Relaxed surfaces of MgAu5Zn3Mn (R3m)

Miller indices refer to the conventional cell with roughly a = 4.5 Å, c = 27.6 Å. A slab's termination, or an adsorbate's site, needn't be the most stable one. Unless it was free, the lattice is the bulk crystal's, which may come from another functional.

A (11-20) slab with H added as an adsorbate (20 Au, 1 H, 4 Mg, 4 Mn and 12 Zn atoms, net moment 17.3 μB), relaxed in RPBE with the first 20 atoms held:
41
Lattice="7.9648 0 0 2.6549 9.3581 0 0 0 21.2177" pbc="T T F"
Au 2.751 0.858 5.758
Au 5.324 4.73 5.803
Au 7.88 8.436 5.783
Zn 5.296 1.954 5.939
Au 8.005 2.849 5.888
Zn 5.262 7.443 5.881
Mg 2.654 9.35 5.851
Mn 2.756 3.619 6.023
Zn 7.932 5.698 5.995
Au 2.65 6.465 5.993
Zn 1.402 1.803 8.049
Mn 6.599 3.777 8.067
Zn 9.178 7.56 8.078
Mg 6.618 9.354 8.124
Au 6.653 0.979 8.238
Au 1.348 4.66 8.224
Zn 4.051 5.53 8.156
Au 3.936 8.368 8.255
Au 4.004 2.788 8.436
Au 6.587 6.549 8.441
Au 7.973 2.799 10.32
Au 2.582 6.556 10.252
Au 2.73 0.996 10.501
Au 5.314 4.68 10.521
Au 7.953 8.416 10.474
Mg 0.045 0 10.555
Zn 8.004 5.527 10.56
Zn 5.229 7.565 10.625
Zn 5.378 1.879 10.719
Mn 2.612 3.776 10.652
Zn 3.874 5.794 12.662
Au 6.651 6.502 12.707
Zn 1.364 1.989 12.771
Mn 6.671 3.572 12.758
Zn 9.297 7.44 12.833
Mg 4.036 0.061 12.866
Au 6.861 0.798 12.885
Au 9.231 4.755 12.903
Au 4.003 8.464 12.943
Au 3.862 3.023 12.991
H 5.328 3.268 13.969

A (11-20) slab with H added as an adsorbate (20 Au, 1 H, 4 Mg, 4 Mn and 12 Zn atoms, net moment 17.4 μB), relaxed in RPBE with the first 20 atoms held:
41
Lattice="7.9648 0 0 2.6549 9.3581 0 0 0 21.2177" pbc="T T F"
Au 2.751 0.858 5.758
Au 5.324 4.73 5.803
Au 7.88 8.436 5.783
Zn 5.296 1.954 5.939
Au 8.005 2.849 5.888
Zn 5.262 7.443 5.881
Mg 2.654 9.35 5.851
Mn 2.756 3.619 6.023
Zn 7.932 5.698 5.995
Au 2.65 6.465 5.993
Zn 1.402 1.803 8.049
Mn 6.599 3.777 8.067
Zn 9.178 7.56 8.078
Mg 6.618 9.354 8.124
Au 6.653 0.979 8.238
Au 1.348 4.66 8.224
Zn 4.051 5.53 8.156
Au 3.936 8.368 8.255
Au 4.004 2.788 8.436
Au 6.587 6.549 8.441
Au 7.982 2.796 10.259
Au 2.593 6.536 10.269
Au 2.694 0.978 10.55
Au 5.313 4.608 10.511
Au 7.903 8.415 10.516
Mg 2.665 9.341 10.545
Zn 8.011 5.538 10.561
Zn 5.224 7.52 10.608
Zn 5.358 1.827 10.707
Mn 2.615 3.771 10.666
Zn 1.22 1.97 12.714
Mn 6.657 3.548 12.694
Zn 3.899 5.605 12.718
Au 6.608 6.44 12.734
Zn 9.26 7.387 12.831
Mg 3.972 0.001 12.936
Au 6.824 0.752 12.878
Au 9.197 4.705 12.924
Au 3.951 8.284 12.871
Au 3.803 2.923 13.034
H 4.155 1.675 14.159

A (11-20) slab with CO added as an adsorbate (20 Au, 1 C, 4 Mg, 4 Mn, 1 O and 12 Zn atoms, net moment 16.7 μB), relaxed in RPBE with the first 20 atoms held:
42
Lattice="7.9648 0 0 2.6549 9.3581 0 0 0 21.2177" pbc="T T F"
Au 2.751 0.858 5.758
Au 5.324 4.73 5.803
Au 7.88 8.436 5.783
Zn 5.296 1.954 5.939
Au 8.005 2.849 5.888
Zn 5.262 7.443 5.881
Mg 2.654 9.35 5.851
Mn 2.756 3.619 6.023
Zn 7.932 5.698 5.995
Au 2.65 6.465 5.993
Zn 1.402 1.803 8.049
Mn 6.599 3.777 8.067
Zn 9.178 7.56 8.078
Mg 6.618 9.354 8.124
Au 6.653 0.979 8.238
Au 1.348 4.66 8.224
Zn 4.051 5.53 8.156
Au 3.936 8.368 8.255
Au 4.004 2.788 8.436
Au 6.587 6.549 8.441
Au 7.97 2.787 10.307
Au 2.585 6.551 10.259
Au 2.688 0.961 10.469
Au 5.33 4.641 10.525
Au 7.913 8.37 10.459
Mn 2.602 3.777 10.63
Zn 8.005 5.512 10.595
Zn 5.182 7.54 10.618
Mg 10.608 9.348 10.58
Zn 5.395 1.818 10.703
Zn 1.319 1.944 12.728
Mn 6.752 3.579 12.688
Zn 3.914 5.697 12.708
Au 6.586 6.494 12.706
Au 3.969 2.856 12.814
Zn 9.246 7.423 12.823
Au 6.76 0.793 12.944
Au 1.365 4.729 12.911
Au 3.916 8.42 12.929
Mg 6.638 9.352 12.864
C 6.824 3.548 14.639
O 6.841 3.547 15.797

A (11-20) slab (20 Au, 4 Mg, 4 Mn and 12 Zn atoms, net moment 17.6 μB), relaxed in RPBE with the first 20 atoms held:
40
Lattice="7.9648 0 0 2.6549 9.3581 0 0 0 21.2177" pbc="T T F"
Au 2.751 0.858 5.758
Au 5.324 4.73 5.803
Au 7.88 8.436 5.783
Zn 5.296 1.954 5.939
Au 8.005 2.849 5.888
Zn 5.262 7.443 5.881
Mg 2.654 9.35 5.851
Mn 2.756 3.619 6.023
Zn 7.932 5.698 5.995
Au 2.65 6.465 5.993
Zn 1.402 1.803 8.049
Mn 6.599 3.777 8.067
Zn 9.178 7.56 8.078
Mg 6.618 9.354 8.124
Au 6.653 0.979 8.238
Au 1.348 4.66 8.224
Zn 4.051 5.53 8.156
Au 3.936 8.368 8.255
Au 4.004 2.788 8.436
Au 6.587 6.549 8.441
Au 7.992 2.775 10.274
Au 2.595 6.547 10.27
Au 2.673 0.98 10.488
Au 5.316 4.667 10.508
Au 7.916 8.368 10.481
Mn 2.609 3.778 10.647
Zn 8.016 5.518 10.574
Zn 5.192 7.557 10.637
Mg 10.6 9.347 10.601
Zn 5.392 1.81 10.677
Mn 6.745 3.61 12.682
Zn 3.916 5.707 12.723
Au 6.616 6.471 12.72
Zn 1.321 1.958 12.776
Au 4.018 2.855 12.825
Zn 9.252 7.437 12.843
Mg 3.985 -0.001 12.876
Au 9.294 4.728 12.915
Au 3.904 8.431 12.942
Au 6.749 0.86 12.966
